Relaxed point defects in La2Si3O9 (P63/m)

Each is one defect in a periodic cell, named by the atoms that it adds and removes. Nearby atoms may have rearranged, and its site needn't be the most stable one. Unless it was free, the lattice is the bulk crystal's, which may come from another functional.

One interstitial Si atom (La12O54Si19, charge +4), loosely relaxed in r2SCAN:
85
Lattice="0 0 10.1608 10.1804 5.8777 0 0 11.7553 0" pbc="T T T"
La 6.844 4.011 0.282
La 3.466 9.676 0.281
La 10.058 9.806 0.283
O 6.081 6.225 1.174
O 1.858 7.983 1.186
O 8.53 8.027 1.174
O 5.759 9.229 1.174
O 9.38 12.034 1.187
O 9.117 15.25 1.185
O 2.732 3.25 1.374
O 2.624 12.502 1.403
O 4.855 13.664 1.355
O 0.399 1.537 2.549
Si 3.391 1.959 2.538
Si 2.967 4.383 2.543
O 1.95 5.618 2.545
O 8.628 5.664 2.545
Si 5.241 6.271 2.543
Si 2.33 7.259 2.541
O 3.983 7.327 2.54
Si 8.915 7.281 2.544
Si 6.205 9.956 2.536
O 7.748 10.518 2.538
O 0.942 10.634 2.531
O 5.255 11.33 2.511
Si 8.513 11.984 2.541
Si 5.704 12.869 2.516
O 7.282 13.133 2.543
Si 9.512 16.022 2.538
O 4.524 4.762 2.561
Si 1.504 12.131 2.557
O 2.709 3.232 3.695
O 2.606 12.474 3.725
O 4.824 13.643 3.677
O 6.089 6.243 3.908
O 1.856 7.985 3.894
O 8.52 8.033 3.908
O 5.746 9.257 3.908
O 9.379 12.03 3.895
O 9.123 15.248 3.893
La 6.855 4.025 4.797
La 3.444 9.691 4.796
La 10.054 9.802 4.8
La 10.177 13.713 5.4
La 6.778 7.845 5.484
La 3.385 13.706 5.747
O 1.072 2.409 6.271
O 4.936 3.733 6.256
O 0.78 5.543 6.258
O 7.604 5.587 6.277
O 4.425 8.26 6.276
O 1.589 9.662 6.26
O 8.328 9.665 6.28
O 4.159 11.481 6.27
O 7.799 14.181 6.258
Si 0.613 1.638 7.626
O 2.84 4.388 7.615
Si 4.501 4.521 7.61
Si 1.652 5.556 7.62
Si 8.498 5.594 7.623
O 4.918 6.093 7.605
O 2.424 7.021 7.619
O 9.224 7.086 7.633
Si 3.991 7.469 7.616
O 6.214 10.321 7.623
Si 1.146 10.409 7.623
Si 7.869 10.438 7.622
Si 5.059 11.467 7.623
O 1.561 12.022 7.621
O 8.261 12.02 7.618
O 5.773 12.972 7.625
Si 7.377 13.419 7.62
O 9.672 16.22 7.624
O 1.078 2.408 8.979
O 4.941 3.738 8.964
O 0.783 5.543 8.983
O 7.596 5.577 8.963
O 4.436 8.246 8.961
O 1.596 9.662 8.985
O 8.33 9.668 8.966
O 4.158 11.478 8.976
O 7.804 14.178 8.982
La 3.399 13.713 9.487
La 6.795 7.827 9.76
La 10.178 13.715 9.841

One interstitial Si atom (La12O54Si19, charge +3, atomic moments summing to 0.5 μB), loosely relaxed in r2SCAN:
85
Lattice="0 0 10.1608 10.1804 5.8777 0 0 11.7553 0" pbc="T T T"
La 6.817 3.988 0.276
La 3.453 9.706 0.277
La 10.089 9.789 0.278
O 6.079 6.223 1.174
O 1.859 7.987 1.188
O 8.53 8.023 1.174
O 5.758 9.225 1.173
O 9.385 12.028 1.188
O 9.11 15.25 1.185
O 2.719 3.258 1.375
O 2.628 12.489 1.408
O 4.873 13.678 1.354
Si 3.392 1.959 2.54
Si 2.959 4.379 2.546
O 1.953 5.627 2.548
O 8.623 5.664 2.548
Si 5.239 6.27 2.543
Si 2.334 7.265 2.543
O 3.986 7.331 2.539
Si 8.917 7.28 2.545
Si 6.203 9.958 2.531
O 7.75 10.512 2.533
O 0.933 10.631 2.53
O 5.263 11.334 2.5
Si 8.518 11.975 2.54
Si 5.707 12.878 2.513
O 7.291 13.125 2.543
Si 9.505 16.022 2.537
O 0.398 1.528 2.552
O 4.518 4.767 2.567
Si 1.513 12.126 2.561
O 2.694 3.239 3.697
O 2.607 12.454 3.73
O 4.837 13.648 3.675
O 6.089 6.248 3.906
O 1.858 7.991 3.894
O 8.519 8.033 3.907
O 5.744 9.262 3.905
O 9.382 12.021 3.894
O 9.118 15.247 3.891
La 6.832 4.011 4.801
La 3.436 9.73 4.802
La 10.088 9.785 4.805
La 10.175 13.711 5.393
La 6.776 7.849 5.483
La 3.39 13.711 5.805
O 1.01 2.408 6.269
O 4.971 3.792 6.251
O 0.786 5.568 6.258
O 7.589 5.581 6.272
O 4.423 8.28 6.271
O 1.564 9.654 6.26
O 8.344 9.656 6.276
O 4.189 11.426 6.268
O 7.815 14.165 6.257
Si 0.593 1.632 7.628
O 2.851 4.448 7.613
Si 4.51 4.545 7.609
Si 1.661 5.59 7.619
Si 8.477 5.583 7.623
O 4.919 6.129 7.604
O 2.417 7.064 7.62
O 9.197 7.071 7.636
Si 3.991 7.496 7.615
O 6.241 10.303 7.621
Si 1.112 10.398 7.623
Si 7.889 10.426 7.622
Si 5.073 11.448 7.624
O 1.507 12 7.624
O 8.301 12.004 7.616
O 5.817 12.934 7.624
Si 7.401 13.396 7.619
O 9.638 16.192 7.624
O 1.016 2.409 8.984
O 4.974 3.794 8.966
O 0.789 5.567 8.981
O 7.579 5.565 8.966
O 4.435 8.266 8.965
O 1.57 9.653 8.985
O 8.344 9.66 8.971
O 4.191 11.421 8.982
O 7.821 14.16 8.981
La 3.399 13.714 9.436
La 6.796 7.822 9.757
La 10.177 13.716 9.848
